Relaxed structures from a DFT study of cyclo[C(CH2CH3)(O)CHCCHCH] adsorbed on Rh(211)

They can include metastable forms and reference structures, such as a clean host or a free molecule. Learned potentials proposed many of the starting structures, and made any amorphous part.

A slab (C7H8ORh72), relaxed in rev-vdW-DF2 with the first 36 atoms held:
88
Lattice="10.4379 0 0 -2.0876 10.227 0 0 0 27.5" pbc="T T F"
Rh 9.394 0.852 6
Rh 7.307 2.557 6
Rh 5.219 4.261 6
Rh 3.131 5.966 6
Rh 1.044 7.67 6
Rh -1.044 9.375 6
Rh 3.479 0 6.778
Rh 1.392 1.704 6.778
Rh -0.696 3.409 6.778
Rh 7.654 5.114 6.778
Rh 5.567 6.818 6.778
Rh 3.479 8.523 6.778
Rh 5.915 0.852 7.556
Rh 3.827 2.557 7.556
Rh 1.74 4.261 7.556
Rh -0.348 5.966 7.556
Rh 8.002 7.67 7.556
Rh 5.915 9.375 7.556
Rh 0 0 8.334
Rh 8.35 1.704 8.334
Rh 6.263 3.409 8.334
Rh 4.175 5.114 8.334
Rh 2.088 6.818 8.334
Rh 0 8.523 8.334
Rh 2.436 0.852 9.112
Rh 0.348 2.557 9.112
Rh 8.698 4.261 9.112
Rh 6.611 5.966 9.112
Rh 4.523 7.67 9.112
Rh 2.436 9.375 9.112
Rh 6.959 0 9.89
Rh 4.871 1.704 9.89
Rh 2.783 3.409 9.89
Rh 0.696 5.114 9.89
Rh -1.392 6.818 9.89
Rh 6.959 8.523 9.89
Rh 5.212 4.263 10.64
Rh 3.13 5.962 10.645
Rh 1.036 7.654 10.642
Rh -1.054 9.367 10.643
Rh 9.37 0.844 10.667
Rh 7.293 2.536 10.678
Rh 1.376 1.684 11.407
Rh 9.714 3.38 11.407
Rh 7.634 5.091 11.402
Rh 5.552 6.801 11.405
Rh 3.458 8.502 11.402
Rh 1.365 10.205 11.416
Rh 5.902 0.851 12.181
Rh 3.811 2.546 12.175
Rh 1.741 4.255 12.165
Rh -0.348 5.962 12.169
Rh 8.005 7.668 12.174
Rh 5.927 9.361 12.179
Rh 6.243 3.415 13.022
Rh 4.177 5.102 13.038
Rh 2.09 6.805 13.02
Rh 0.015 8.487 12.978
Rh -2.076 10.216 13.045
Rh 8.365 1.737 13.103
Rh 0.334 2.606 13.745
Rh 8.687 4.298 13.704
Rh 6.592 5.966 13.706
Rh 4.51 7.655 13.693
Rh 2.434 9.36 13.713
Rh 2.422 0.784 13.831
Rh 4.806 1.663 14.416
Rh 2.769 3.397 14.416
Rh 0.679 5.113 14.415
Rh 9.022 6.777 14.417
Rh 4.788 10.124 14.442
Rh 6.953 8.533 14.508
C 0.826 0.298 14.983
O 8.104 1.365 15.164
C 0.12 1.501 15.49
C -1.831 9.359 15.695
C 9.196 1.031 16.058
H -1.197 8.553 16.095
H 0.691 2.081 16.237
C 7.319 9.734 16.22
H 6.873 9.234 17.085
H 8.953 2.806 17.22
H 6.7 1.716 17.277
C 8.872 1.718 17.392
C 7.495 1.381 17.959
H 7.368 0.3 18.12
H 9.664 1.445 18.112
H 7.345 1.88 18.927

A slab (C7H8ORh72), relaxed in rev-vdW-DF2 with the first 36 atoms held:
88
Lattice="10.4379 0 0 -2.0876 10.227 0 0 0 27.5" pbc="T T F"
Rh 9.394 0.852 6
Rh 7.307 2.557 6
Rh 5.219 4.261 6
Rh 3.131 5.966 6
Rh 1.044 7.67 6
Rh -1.044 9.375 6
Rh 3.479 0 6.778
Rh 1.392 1.704 6.778
Rh -0.696 3.409 6.778
Rh 7.654 5.114 6.778
Rh 5.567 6.818 6.778
Rh 3.479 8.523 6.778
Rh 5.915 0.852 7.556
Rh 3.827 2.557 7.556
Rh 1.74 4.261 7.556
Rh -0.348 5.966 7.556
Rh 8.002 7.67 7.556
Rh 5.915 9.375 7.556
Rh 0 0 8.334
Rh 8.35 1.704 8.334
Rh 6.263 3.409 8.334
Rh 4.175 5.114 8.334
Rh 2.088 6.818 8.334
Rh 0 8.523 8.334
Rh 2.436 0.852 9.112
Rh 0.348 2.557 9.112
Rh 8.698 4.261 9.112
Rh 6.611 5.966 9.112
Rh 4.523 7.67 9.112
Rh 2.436 9.375 9.112
Rh 6.959 0 9.89
Rh 4.871 1.704 9.89
Rh 2.783 3.409 9.89
Rh 0.696 5.114 9.89
Rh -1.392 6.818 9.89
Rh 6.959 8.523 9.89
Rh 9.38 0.841 10.642
Rh 7.303 2.555 10.645
Rh 5.222 4.254 10.64
Rh -1.049 9.364 10.643
Rh 3.113 5.948 10.678
Rh 1.04 7.645 10.668
Rh 1.376 1.674 11.416
Rh 9.726 3.384 11.402
Rh 7.641 5.095 11.405
Rh 5.549 6.793 11.402
Rh 3.457 8.489 11.408
Rh 1.374 10.207 11.406
Rh 5.908 0.852 12.165
Rh 3.821 2.538 12.174
Rh 1.741 4.248 12.181
Rh -0.364 5.974 12.179
Rh 8 7.671 12.174
Rh 5.913 9.375 12.168
Rh 10.4 0.007 12.978
Rh 8.338 1.704 13.02
Rh 6.251 3.408 13.039
Rh 4.185 5.094 13.022
Rh -0.012 8.531 13.046
Rh 2.116 6.837 13.105
Rh 0.334 2.551 13.713
Rh 8.686 4.245 13.693
Rh 6.616 5.947 13.706
Rh 4.562 7.666 13.703
Rh 2.486 9.371 13.743
Rh 2.373 0.824 13.832
Rh 4.863 1.688 14.416
Rh 2.756 3.336 14.415
Rh 0.61 5.008 14.443
Rh 6.924 8.491 14.416
Rh 4.874 10.211 14.414
Rh -1.379 6.816 14.509
C 0.129 9.389 14.983
O 1.801 6.503 15.168
C 1.452 8.941 15.492
C -0.9 8.6 15.697
C 1.261 7.512 16.06
H -1.817 9.061 16.096
C -0.273 7.414 16.221
H 1.896 9.623 16.239
H 3.912 6.728 16.607
H 3.786 8.455 17.004
H -0.665 6.871 17.088
C 3.488 7.444 17.326
C 1.969 7.301 17.404
H 1.704 6.291 17.763
H 1.547 8.02 18.128
H 3.947 7.257 18.308

A slab (C7H8ORh72), relaxed in rev-vdW-DF2 with the first 36 atoms held:
88
Lattice="10.4379 0 0 -2.0876 10.227 0 0 0 27.5" pbc="T T F"
Rh 9.394 0.852 6
Rh 7.307 2.557 6
Rh 5.219 4.261 6
Rh 3.131 5.966 6
Rh 1.044 7.67 6
Rh -1.044 9.375 6
Rh 3.479 0 6.778
Rh 1.392 1.704 6.778
Rh -0.696 3.409 6.778
Rh 7.654 5.114 6.778
Rh 5.567 6.818 6.778
Rh 3.479 8.523 6.778
Rh 5.915 0.852 7.556
Rh 3.827 2.557 7.556
Rh 1.74 4.261 7.556
Rh -0.348 5.966 7.556
Rh 8.002 7.67 7.556
Rh 5.915 9.375 7.556
Rh 0 0 8.334
Rh 8.35 1.704 8.334
Rh 6.263 3.409 8.334
Rh 4.175 5.114 8.334
Rh 2.088 6.818 8.334
Rh 0 8.523 8.334
Rh 2.436 0.852 9.112
Rh 0.348 2.557 9.112
Rh 8.698 4.261 9.112
Rh 6.611 5.966 9.112
Rh 4.523 7.67 9.112
Rh 2.436 9.375 9.112
Rh 6.959 0 9.89
Rh 4.871 1.704 9.89
Rh 2.783 3.409 9.89
Rh 0.696 5.114 9.89
Rh -1.392 6.818 9.89
Rh 6.959 8.523 9.89
Rh 9.393 0.848 10.645
Rh 7.298 2.54 10.642
Rh 5.209 4.254 10.643
Rh -1.051 9.376 10.64
Rh 3.107 5.957 10.668
Rh 1.03 7.649 10.678
Rh 1.377 1.688 11.405
Rh 9.721 3.388 11.402
Rh 7.628 5.092 11.416
Rh 5.551 6.797 11.407
Rh 3.45 8.493 11.407
Rh 1.371 10.205 11.401
Rh 5.915 0.849 12.168
Rh 3.829 2.555 12.174
Rh 1.752 4.248 12.179
Rh -0.361 5.965 12.181
Rh 7.986 7.66 12.175
Rh 5.915 9.368 12.165
Rh 8.353 1.692 13.02
Rh 6.278 3.373 12.979
Rh 4.188 5.103 13.047
Rh -0.02 8.528 13.022
Rh 8.352 10.216 13.038
Rh 2.099 6.849 13.111
Rh 2.416 0.853 13.706
Rh 0.335 2.542 13.693
Rh 8.697 4.247 13.714
Rh 4.506 7.719 13.741
Rh 2.423 9.412 13.704
Rh 6.598 5.898 13.832
Rh 6.941 -0.001 14.414
Rh 4.847 1.663 14.416
Rh 0.613 5.011 14.443
Rh 8.981 6.777 14.416
Rh 6.943 8.511 14.416
Rh 2.777 3.421 14.506
C 5.003 5.411 14.987
O 1.837 6.477 15.177
C 4.293 6.614 15.486
C 4.432 4.243 15.696
H 5.068 3.438 16.095
C 2.939 6.142 16.066
C 3.144 4.62 16.219
H 4.873 7.211 16.209
H 2.686 4.117 17.077
H 2.48 7.9 17.188
C 2.579 6.821 17.396
H 1.576 6.461 17.682
H 4.569 6.979 18.304
C 3.568 6.585 18.537
H 3.679 5.516 18.771
H 3.221 7.091 19.449

A slab (C7H8ORh72), relaxed in rev-vdW-DF2 with the first 36 atoms held:
88
Lattice="10.4379 0 0 -2.0876 10.227 0 0 0 27.5" pbc="T T F"
Rh 9.394 0.852 6
Rh 7.307 2.557 6
Rh 5.219 4.261 6
Rh 3.131 5.966 6
Rh 1.044 7.67 6
Rh -1.044 9.375 6
Rh 3.479 0 6.778
Rh 1.392 1.704 6.778
Rh -0.696 3.409 6.778
Rh 7.654 5.114 6.778
Rh 5.567 6.818 6.778
Rh 3.479 8.523 6.778
Rh 5.915 0.852 7.556
Rh 3.827 2.557 7.556
Rh 1.74 4.261 7.556
Rh -0.348 5.966 7.556
Rh 8.002 7.67 7.556
Rh 5.915 9.375 7.556
Rh 0 0 8.334
Rh 8.35 1.704 8.334
Rh 6.263 3.409 8.334
Rh 4.175 5.114 8.334
Rh 2.088 6.818 8.334
Rh 0 8.523 8.334
Rh 2.436 0.852 9.112
Rh 0.348 2.557 9.112
Rh 8.698 4.261 9.112
Rh 6.611 5.966 9.112
Rh 4.523 7.67 9.112
Rh 2.436 9.375 9.112
Rh 6.959 0 9.89
Rh 4.871 1.704 9.89
Rh 2.783 3.409 9.89
Rh 0.696 5.114 9.89
Rh -1.392 6.818 9.89
Rh 6.959 8.523 9.89
Rh 7.307 2.535 10.635
Rh 5.214 4.247 10.633
Rh 3.116 5.958 10.639
Rh 9.393 0.84 10.652
Rh 1.03 7.657 10.656
Rh -1.049 9.373 10.654
Rh 1.377 1.689 11.406
Rh 9.733 3.389 11.4
Rh 7.645 5.081 11.379
Rh 5.534 6.804 11.402
Rh 3.471 8.488 11.427
Rh 1.38 10.207 11.408
Rh 5.927 0.839 12.17
Rh 3.824 2.562 12.19
Rh 1.736 4.266 12.203
Rh -0.377 5.993 12.229
Rh 7.984 7.664 12.171
Rh 5.916 9.342 12.206
Rh 8.362 1.683 13.03
Rh 6.294 3.362 12.972
Rh 4.169 5.12 12.986
Rh 2.047 6.838 12.99
Rh -0.021 8.521 13.044
Rh -2.087 10.224 13.041
Rh 6.579 5.87 13.643
Rh 2.435 0.87 13.716
Rh 0.382 2.547 13.717
Rh 8.706 4.21 13.684
Rh 2.415 9.392 13.701
Rh 4.479 7.664 13.937
Rh 6.917 0.009 14.416
Rh 4.856 1.667 14.421
Rh 0.636 5.067 14.431
Rh 6.945 8.48 14.434
Rh 2.917 3.518 14.507
Rh 8.917 6.701 14.501
C 4.258 5.138 15.079
C 5.709 5.197 15.445
C 3.702 6.427 15.548
H 6.204 4.26 15.726
H 2.631 6.591 15.702
O 7.198 7.205 15.995
C 4.725 7.261 16.084
C 5.988 6.441 16.336
H 4.518 8.128 16.717
H 7.401 4.305 17.593
C 6.12 6.069 17.822
H 8.281 5.823 17.879
C 7.376 5.259 18.141
H 5.213 5.508 18.109
H 6.12 7.006 18.404
H 7.418 5.026 19.214

A slab (C7H8ORh72), relaxed in rev-vdW-DF2 with the first 36 atoms held:
88
Lattice="10.4379 0 0 -2.0876 10.227 0 0 0 27.5" pbc="T T F"
Rh 9.394 0.852 6
Rh 7.307 2.557 6
Rh 5.219 4.261 6
Rh 3.131 5.966 6
Rh 1.044 7.67 6
Rh -1.044 9.375 6
Rh 3.479 0 6.778
Rh 1.392 1.704 6.778
Rh -0.696 3.409 6.778
Rh 7.654 5.114 6.778
Rh 5.567 6.818 6.778
Rh 3.479 8.523 6.778
Rh 5.915 0.852 7.556
Rh 3.827 2.557 7.556
Rh 1.74 4.261 7.556
Rh -0.348 5.966 7.556
Rh 8.002 7.67 7.556
Rh 5.915 9.375 7.556
Rh 0 0 8.334
Rh 8.35 1.704 8.334
Rh 6.263 3.409 8.334
Rh 4.175 5.114 8.334
Rh 2.088 6.818 8.334
Rh 0 8.523 8.334
Rh 2.436 0.852 9.112
Rh 0.348 2.557 9.112
Rh 8.698 4.261 9.112
Rh 6.611 5.966 9.112
Rh 4.523 7.67 9.112
Rh 2.436 9.375 9.112
Rh 6.959 0 9.89
Rh 4.871 1.704 9.89
Rh 2.783 3.409 9.89
Rh 0.696 5.114 9.89
Rh -1.392 6.818 9.89
Rh 6.959 8.523 9.89
Rh 7.296 2.542 10.642
Rh 5.201 4.25 10.649
Rh 3.13 5.965 10.638
Rh 1.032 7.654 10.645
Rh 9.394 0.83 10.659
Rh -1.066 9.367 10.665
Rh 1.366 1.686 11.411
Rh 9.727 3.39 11.398
Rh 7.625 5.091 11.402
Rh 5.551 6.798 11.399
Rh 3.461 8.499 11.396
Rh 1.374 10.206 11.396
Rh 5.931 0.837 12.187
Rh 3.816 2.547 12.185
Rh 1.732 4.261 12.17
Rh -0.37 5.978 12.189
Rh 8 7.672 12.193
Rh 5.932 9.355 12.203
Rh 8.327 1.739 12.954
Rh 6.254 3.402 13.027
Rh 4.157 5.103 13.028
Rh 2.078 6.811 13.034
Rh 0.015 8.505 12.996
Rh -2.074 10.185 13.23
Rh 2.489 0.861 13.714
Rh 8.672 4.284 13.696
Rh 6.565 5.91 13.691
Rh 4.465 7.643 13.69
Rh 2.44 9.368 13.692
Rh 0.288 2.593 13.791
Rh 7.001 0.037 14.438
Rh 4.868 1.676 14.417
Rh 2.749 3.396 14.415
Rh 0.654 5.085 14.412
Rh -1.336 6.793 14.46
Rh 6.772 8.385 14.507
C 10.017 1.152 14.994
C 0.52 0.112 15.332
H 1.597 0.338 15.533
C 8.692 0.828 15.618
O 8.251 7.949 15.928
H 8.134 1.64 16.104
C 6.759 9.739 16.23
C 8.249 9.344 16.324
H 6.104 9.407 17.043
H -0.505 9.119 17.613
H 0.989 1.365 17.709
C -1.555 9.448 17.713
C 0.463 0.62 18.325
H 9.86 0.958 18.44
H 8.377 8.714 18.36
H 0.924 0.623 19.322
